Relaxed surfaces of La4Ni17Ru3 (P-62m)

Miller indices refer to the conventional cell with roughly a = 10.1 Å, c = 4.0 Å. A slab's termination, or an adsorbate's site, needn't be the most stable one. Unless it was free, the lattice is the bulk crystal's, which may come from another functional.

A (10-10) slab (8 La, 34 Ni and 6 Ru atoms, net moment 21.5 μB), relaxed in r2SCAN with the first 24 atoms held:
48
Lattice="3.9878 0 0 0 10.0856 0 0 0 31.7659" pbc="T T F"
Ru 1.994 2.484 12.261
La 0 5.043 12.261
Ni 1.994 7.537 12.261
La 0 10 12.261
Ni 0 2.471 13.708
Ni 0 7.582 13.764
Ni 1.994 1.218 14.436
Ni 1.994 3.796 14.421
Ru 1.994 6.322 14.477
Ni 1.994 8.839 14.486
Ni 0 0 15.172
Ni 0 5.075 15.212
Ni 1.994 0.029 16.595
La 0 2.564 16.554
Ni 1.994 5.072 16.661
La 0 7.607 16.702
Ni 0 0.032 18.045
Ni 0 5.043 18.084
Ru 1.994 1.28 18.779
Ni 1.994 3.796 18.77
Ni 1.994 6.261 18.82
Ni 1.994 8.839 18.835
Ni 0 2.539 19.492
Ni 0 7.514 19.548
La 0 2.46 7.978
Ni 1.994 4.944 7.994
La 0 7.552 7.96
Ni 1.994 10.07 8.063
Ni 0 4.936 9.31
Ni 0 10.068 9.368
Ru 1.994 6.309 9.992
Ni 1.994 1.228 10.087
Ni 1.994 3.733 10.084
Ni 1.994 8.815 10.054
Ni 0 2.482 10.747
Ni 0 7.581 10.773
La 0 0.006 20.992
La 0 4.958 20.958
Ru 1.994 7.52 21.012
Ni 1.994 2.43 21.064
Ni 0 2.616 22.871
Ni 0 7.565 22.869
Ni 1.994 6.268 23.088
Ni 1.994 8.87 23.067
Ni 1.994 3.856 23.209
Ru 1.994 1.305 23.273
Ni 0 5.067 23.626
Ni 0 10.03 23.702

A (11-20) slab (12 La, 51 Ni and 9 Ru atoms, net moment 31.2 μB), relaxed in r2SCAN with the first 28 atoms held:
72
Lattice="3.9878 0 0 0 17.4687 0 0 0 30.7686" pbc="T T F"
Ni 1.994 2.225 12.863
Ni 1.994 6.574 12.863
Ni 1.994 10.894 12.863
Ni 1.994 15.244 12.863
Ni 0 1.503 14.12
La 0 4.441 14.095
La 0 13.028 14.095
Ni 0 15.965 14.12
Ni 1.994 0 14.165
Ni 0 7.287 14.188
Ru 1.994 8.734 14.175
Ni 0 10.182 14.188
Ru 1.994 2.216 15.379
Ni 1.994 6.56 15.441
Ni 1.994 10.909 15.441
Ru 1.994 15.253 15.379
Ni 0 2.951 16.626
Ni 1.994 4.4 16.63
Ni 1.994 13.069 16.63
Ni 0 14.518 16.626
La 0 0 16.659
Ni 0 5.823 16.659
La 0 8.734 16.744
Ni 0 11.646 16.659
Ni 1.994 2.16 17.906
Ni 1.994 6.509 17.906
Ni 1.994 10.96 17.906
Ni 1.994 15.309 17.906
Ni 1.994 6.678 7.941
Ni 1.994 10.79 7.941
Ni 0 7.403 8.998
Ni 0 10.066 8.998
Ru 1.994 0 9.083
La 0 4.342 9.073
La 0 13.126 9.073
Ni 1.994 8.734 9.204
Ni 0 1.341 9.364
Ni 0 16.128 9.364
Ru 1.994 6.451 10.316
Ru 1.994 11.018 10.316
Ni 1.994 2.11 10.414
Ni 1.994 15.359 10.414
Ni 0 2.907 11.514
Ni 1.994 4.292 11.53
Ni 1.994 13.177 11.53
Ni 0 14.562 11.514
Ni 0 5.738 11.574
La 0 8.734 11.634
Ni 0 11.731 11.574
La 0 0 11.783
La 0 4.36 19.062
La 0 13.109 19.062
Ru 1.994 0 19.235
Ni 0 7.312 19.227
Ni 0 10.157 19.227
Ni 0 1.493 19.251
Ni 1.994 8.734 19.267
Ni 0 15.976 19.251
Ni 1.994 2.155 20.468
Ru 1.994 6.576 20.453
Ru 1.994 10.892 20.453
Ni 1.994 15.314 20.468
Ni 0 3.021 21.398
Ni 0 14.448 21.398
Ni 1.994 4.301 21.546
Ni 1.994 13.168 21.546
La 0 0 21.605
Ni 0 5.626 21.733
Ni 0 11.843 21.733
La 0 8.734 21.827
Ni 1.994 6.303 22.816
Ni 1.994 11.165 22.816

A (21-30) slab (16 La, 68 Ni and 12 Ru atoms, net moment 45.1 μB), relaxed in r2SCAN with the first 32 atoms held:
96
Lattice="3.9878 0 0 0 26.6839 0 0 0 28.9447" pbc="T T F"
Ni 0 13.342 12.277
Ni 0 26.634 12.269
Ru 1.994 3.84 12.803
Ni 1.994 17.175 12.81
La 0 23.744 12.8
La 0 10.499 12.911
Ni 0 7.624 13.378
Ni 0 20.967 13.429
Ni 1.994 6.221 13.618
Ni 1.994 12.904 13.631
Ru 1.994 26.172 13.641
Ru 1.994 19.544 13.69
Ni 0 4.797 13.889
Ni 0 18.125 13.976
La 0 15.312 14.423
La 0 1.906 14.478
Ni 1.994 8.533 14.473
Ni 1.994 21.918 14.522
Ni 0 12.432 15.002
Ni 0 25.686 15.004
Ni 1.994 4.263 15.295
Ni 1.994 10.965 15.33
Ni 1.994 17.647 15.344
Ni 1.994 24.264 15.281
Ni 0 9.48 15.57
Ni 0 22.872 15.579
Ni 1.994 0.021 16.111
La 0 6.591 16.101
Ru 1.994 13.37 16.104
La 0 20.029 16.213
Ni 0 3.813 16.73
Ni 0 17.154 16.679
Ni 1.994 16.429 7.942
La 0 22.906 8.041
Ni 0 19.933 8.512
Ni 0 6.549 8.686
Ni 0 17.346 8.806
Ni 1.994 18.661 8.82
Ni 1.994 5.25 8.92
Ni 1.994 11.938 8.921
Ni 1.994 25.188 8.856
Ni 0 4.026 9.24
Ru 1.994 21.044 9.449
Ni 1.994 7.562 9.533
La 0 14.323 9.46
La 0 0.989 9.559
Ni 0 11.414 10.128
Ni 0 24.848 10.108
Ru 1.994 9.952 10.263
Ru 1.994 16.614 10.323
Ni 1.994 3.351 10.353
Ni 0 8.608 10.361
Ni 1.994 23.402 10.367
Ni 0 21.989 10.635
Ni 1.994 12.389 11.224
La 0 19.055 11.201
Ni 1.994 25.751 11.172
La 0 5.824 11.267
Ni 0 2.83 11.631
Ni 0 16.129 11.707
Ni 1.994 1.423 11.973
Ni 1.994 8.201 12.023
Ni 1.994 14.715 11.95
Ni 1.994 21.422 11.985
Ru 1.994 8.983 16.943
Ni 1.994 22.424 16.945
Ru 1.994 2.396 17.019
Ni 1.994 15.761 16.992
Ni 0 0.989 17.345
Ni 0 14.38 17.275
La 0 11.396 17.716
La 0 24.791 17.653
Ni 1.994 4.749 17.841
Ni 1.994 18.067 17.776
Ni 0 21.914 18.296
Ni 1.994 7.117 18.565
Ni 1.994 13.8 18.57
Ni 1.994 20.505 18.608
Ni 1.994 0.501 18.651
Ni 0 8.435 18.684
Ni 0 5.834 18.909
Ni 0 19.01 18.856
Ni 1.994 9.533 19.327
La 0 2.879 19.496
La 0 16.192 19.492
Ru 1.994 22.871 19.467
Ni 0 26.486 19.769
Ni 0 13.284 19.975
Ni 1.994 25.25 20.043
Ni 1.994 5.249 20.066
Ru 1.994 18.664 20.195
Ni 0 10.418 20.299
Ru 1.994 11.84 20.26
Ni 0 23.971 20.379
Ni 1.994 14.14 20.967
La 0 20.928 20.952

A (0001) slab (12 La, 51 Ni and 9 Ru atoms, net moment 31.9 μB), relaxed in r2SCAN with the first 24 atoms held:
72
Lattice="10.0856 0 0 -5.0428 8.7344 0 0 0 25.6094" pbc="T T F"
Ru 2.559 0 11.808
Ni 7.592 0 11.808
Ru -1.28 2.216 11.808
Ni 1.247 2.16 11.808
Ni 3.825 2.175 11.808
Ni 6.29 2.225 11.808
Ni 5.014 4.334 11.808
Ni -0.029 4.4 11.808
Ni 1.247 6.509 11.808
Ru 3.763 6.518 11.808
Ni -3.796 6.574 11.808
Ni -1.218 6.56 11.808
La 0 0 13.802
La 5.128 0 13.802
Ni 2.572 1.447 13.802
Ni 7.546 1.503 13.802
Ni 5.043 2.911 13.802
Ni -0.032 2.951 13.802
La 2.479 4.293 13.802
La -2.564 4.441 13.802
Ni 0 5.823 13.802
Ni 5.01 5.784 13.802
Ni 2.504 7.231 13.802
Ni -2.471 7.287 13.802
Ru 2.552 0 7.715
Ru -1.276 2.21 7.715
Ru 3.767 6.524 7.715
Ni 7.654 0 7.927
Ni 1.216 2.106 7.927
Ni 3.852 2.14 7.894
Ni 6.306 2.266 7.894
Ni 4.97 4.328 7.894
Ni -0.073 4.406 7.894
Ni 1.263 6.468 7.894
Ni -3.827 6.628 7.927
Ni -1.19 6.594 7.894
La 5.184 0 9.738
La 2.451 4.245 9.738
La -2.592 4.489 9.738
La 0 0 9.787
Ni 2.606 1.357 9.803
Ni 7.608 1.578 9.803
Ni -0.128 2.935 9.803
Ni 5.043 2.911 9.85
Ni 0 5.823 9.85
Ni 4.915 5.799 9.803
Ni 2.565 7.156 9.803
Ni -2.437 7.378 9.803
Ni 7.603 0 15.721
Ni 1.241 2.15 15.721
Ni 3.824 2.17 15.741
Ni 6.295 2.227 15.741
Ni 5.01 4.338 15.741
Ni -0.033 4.397 15.741
Ni 1.252 6.508 15.741
Ni -3.802 6.585 15.721
Ni -1.219 6.565 15.741
Ru 2.542 0 15.931
Ru -1.271 2.202 15.931
Ru 3.772 6.532 15.931
Ni 5.043 2.911 17.642
Ni 0 5.823 17.642
Ni 7.201 1.247 17.675
Ni 2.523 1.875 17.675
Ni 0.362 3.122 17.675
Ni 5.405 5.612 17.675
Ni -2.52 6.86 17.675
Ni 2.158 7.487 17.675
La 0 0 17.752
La 4.774 0 17.942
La -2.387 4.134 17.942
La 2.656 4.6 17.942
